Relaxed structures from a DFT study of these cases, among others:
- the reaction Ga* + F* + HNMe2(g) → Ga(NMe2)* + HF(g) at a top Ga atom (originally bonded to 3 F and 2 O) on fluorinated β-Ga2O3(010), with 11.6 F per nm²
- the reaction Ga(NMe2)* + 2 F* → Ga vacancy + GaF2(NMe2)(g) at a top Ga atom (originally bonded to 3 F and 2 O) on fluorinated β-Ga2O3(010), with 11.6 F per nm²
- the reaction Ga* + 3 F* → Ga vacancy + GaF3(g) at a top Ga atom (originally bonded to 3 F and 2 O) on fluorinated β-Ga2O3(010), with 11.6 F per nm²
- the reaction Ga* + 3 F* + HNMe2(g) → Ga vacancy + GaF2(NMe2)(g) + HF(g) at a top Ga atom (originally bonded to 3 F and 2 O) on fluorinated β-Ga2O3(010), with 11.6 F per nm²
- the vacancy left by removing a top Ga atom (originally bonded to 3 F and 2 O) and 3 F on fluorinated β-Ga2O3(010), with 11.6 F per nm²
- gaseous GaF2(NMe2)
- the reaction Ga* + F* + Ga(NMe2)3(g) → Ga(NMe2)* + GaF(NMe2)2(g) at a top Ga atom (originally bonded to 3 F and 2 O) on fluorinated β-Ga2O3(010), with 11.6 F per nm²
- the reaction Ga* + 3 F* + Ga(NMe2)3(g) → Ga vacancy + GaF2(NMe2)(g) + GaF(NMe2)2(g) at a top Ga atom (originally bonded to 3 F and 2 O) on fluorinated β-Ga2O3(010), with 11.6 F per nm²

They can include metastable forms and reference structures, such as a clean host or a free molecule. Learned potentials proposed many of the starting structures, and made any amorphous part.

A slab (2 C, 31 F, 48 Ga, 6 H, 1 N and 56 O atoms), relaxed in r2SCAN+rVV10 with the first 48 atoms held:
144
Lattice="11.595 0 0 -2.9132 11.8541 0 0 0 30" pbc="T T F"
F 0.421 1.846 6.002
F 6.207 1.847 6.006
F 2.45 10.017 6.001
F 8.243 10.016 6
F 1.438 5.93 6.186
F 7.235 5.929 6.186
F 4.337 5.929 6.371
F 10.134 5.93 6.371
Ga 0.072 5.023 7.224
Ga 5.868 5.022 7.224
Ga 2.802 6.839 7.224
Ga 8.6 6.838 7.224
F 1.545 0.019 7.572
F 7.342 0.02 7.572
Ga 1.18 1.976 7.566
Ga 6.975 1.976 7.567
O 1.456 3.825 7.609
F 4.438 3.794 7.647
O 7.253 3.825 7.608
F 10.237 3.793 7.646
O 1.418 8.035 7.608
O 7.216 8.034 7.609
F -1.565 8.067 7.646
F 4.232 8.066 7.645
Ga 1.692 9.885 7.566
Ga 7.489 9.884 7.566
F 1.327 11.842 7.574
F 7.126 11.844 7.573
O 0.003 5.939 8.832
O 2.871 5.923 8.832
O 5.801 5.938 8.832
O 8.669 5.922 8.832
O 2.711 2.022 8.922
O 8.508 2.022 8.923
Ga 2.882 4.02 8.894
Ga 8.68 4.019 8.893
Ga -0.009 7.841 8.893
Ga 5.79 7.84 8.894
O 0.161 9.838 8.921
O 5.959 9.839 8.92
Ga 4.268 1.071 9.055
Ga 10.066 1.071 9.054
O 0.104 1.823 9.086
O 5.9 1.823 9.087
O 2.77 10.037 9.085
O 8.567 10.038 9.085
Ga -1.396 10.79 9.053
Ga 4.402 10.79 9.053
Ga -0.035 4.848 10.32
Ga 5.762 4.853 10.325
Ga 2.908 7.013 10.321
Ga 8.706 7.007 10.324
O 4.159 3.971 10.375
O 9.953 3.971 10.374
O -1.286 7.89 10.374
O 4.516 7.89 10.374
O 1.538 3.85 10.466
O 7.332 3.849 10.474
O 1.336 8.011 10.465
O 7.136 8.012 10.473
O 4.267 0.067 10.595
O 10.061 0.059 10.588
Ga 1.343 1.853 10.555
Ga 7.133 1.858 10.569
Ga 1.531 10.007 10.555
Ga 7.337 10.003 10.569
O -1.393 11.793 10.594
O 4.408 11.801 10.587
Ga 2.982 4.076 11.887
Ga 8.78 4.07 11.89
O 0.058 5.873 11.86
O 5.865 5.876 11.868
O 2.815 5.988 11.86
O 8.604 5.985 11.868
Ga -0.109 7.785 11.887
Ga 5.688 7.791 11.89
O 2.784 2.087 11.971
O 8.579 2.088 11.988
O 0.09 9.774 11.971
O 5.89 9.772 11.988
Ga 4.354 1.084 12.147
Ga 10.148 1.082 12.129
O 0.158 1.966 12.063
O 5.96 1.964 12.091
O 2.716 9.894 12.063
O 8.509 9.896 12.091
Ga -1.48 10.776 12.146
Ga 4.321 10.778 12.128
O 4.219 4.111 13.376
O 10.009 4.12 13.371
Ga 0.047 4.871 13.397
Ga 5.849 4.868 13.402
Ga 2.827 6.989 13.398
Ga 8.62 6.993 13.402
O -1.346 7.75 13.377
O 4.46 7.741 13.372
Ga 1.42 1.915 13.535
O 1.605 3.924 13.513
O 1.269 7.937 13.514
Ga 1.455 9.946 13.536
O 1.451 0.014 13.633
O 7.265 0.004 13.62
O 10.118 0.002 13.621
Ga 7.216 1.904 13.58
O 7.394 3.904 13.553
O 7.075 7.957 13.553
Ga 7.253 9.956 13.581
O 1.423 11.846 13.633
O 2.842 2.091 14.795
F -0.121 2.169 14.785
F 2.995 9.692 14.785
O 0.032 9.769 14.796
F 5.641 2.085 14.851
O 8.649 2.109 14.853
Ga 3.115 3.938 14.868
Ga 8.93 3.954 14.885
F 0.079 5.948 14.881
F 2.795 5.912 14.882
F 5.883 5.941 14.892
F 8.586 5.919 14.892
Ga -0.24 7.922 14.868
Ga 5.539 7.907 14.886
O 5.819 9.752 14.853
F 8.828 9.775 14.852
Ga 10.036 0.919 15.234
Ga 4.433 10.942 15.234
Ga 4.197 0.858 15.273
Ga -1.323 11.003 15.273
F 11.478 0.066 16.119
F 2.992 11.795 16.119
F 8.692 0.004 16.281
F 3.723 4.034 16.506
F 9.678 4.085 16.459
F -0.847 7.824 16.506
F 4.79 7.776 16.459
N 2.894 0.003 16.567
H 1.744 1.774 16.87
H 1.132 10.087 16.869
C 2.29 1.043 17.454
C 0.585 10.818 17.453
H 3.074 1.551 18.018
H -0.198 10.309 18.018
H 1.606 0.558 18.152
H 1.268 11.303 18.152

A molecule (2 C, 2 F, 1 Ga, 6 H and 1 N atoms), relaxed in r2SCAN+rVV10:
12
pbc="F F F"
Ga -1.738 -0.018 0.489
F -3.028 0.065 -0.667
F -2.234 -0.12 2.148
N -0.028 -0.006 0.008
C 1.056 -0.07 0.968
C 0.394 0.084 -1.376
H 0.666 -0.138 1.983
H 1.691 0.823 0.903
H 1.69 -0.946 0.785
H -0.469 0.127 -2.04
H 1 -0.785 -1.658
H 1 0.983 -1.544

A molecule (4 C, 4 F, 2 Ga, 12 H and 2 N atoms), relaxed in r2SCAN+rVV10:
24
pbc="F F F"
Ga 0.066 -0.229 -1.373
F -1.313 0.09 -2.404
F 1.529 -0.845 -2.112
N 0.452 1.315 -0.198
C -0.427 2.479 -0.438
C 1.874 1.717 -0.193
H -1.47 2.166 -0.442
H -0.195 2.934 -1.404
H -0.289 3.224 0.348
H 2.508 0.851 -0.01
H 2.056 2.454 0.594
H 2.148 2.152 -1.157
Ga -0.073 0.231 1.372
F 1.301 -0.085 2.41
F -1.539 0.848 2.104
N -0.453 -1.314 0.198
C -1.874 -1.724 0.195
C 0.432 -2.474 0.437
H -2.141 -2.168 1.157
H -2.054 -2.456 -0.596
H -2.513 -0.86 0.021
H 0.292 -3.223 -0.346
H 0.208 -2.926 1.405
H 1.473 -2.157 0.432
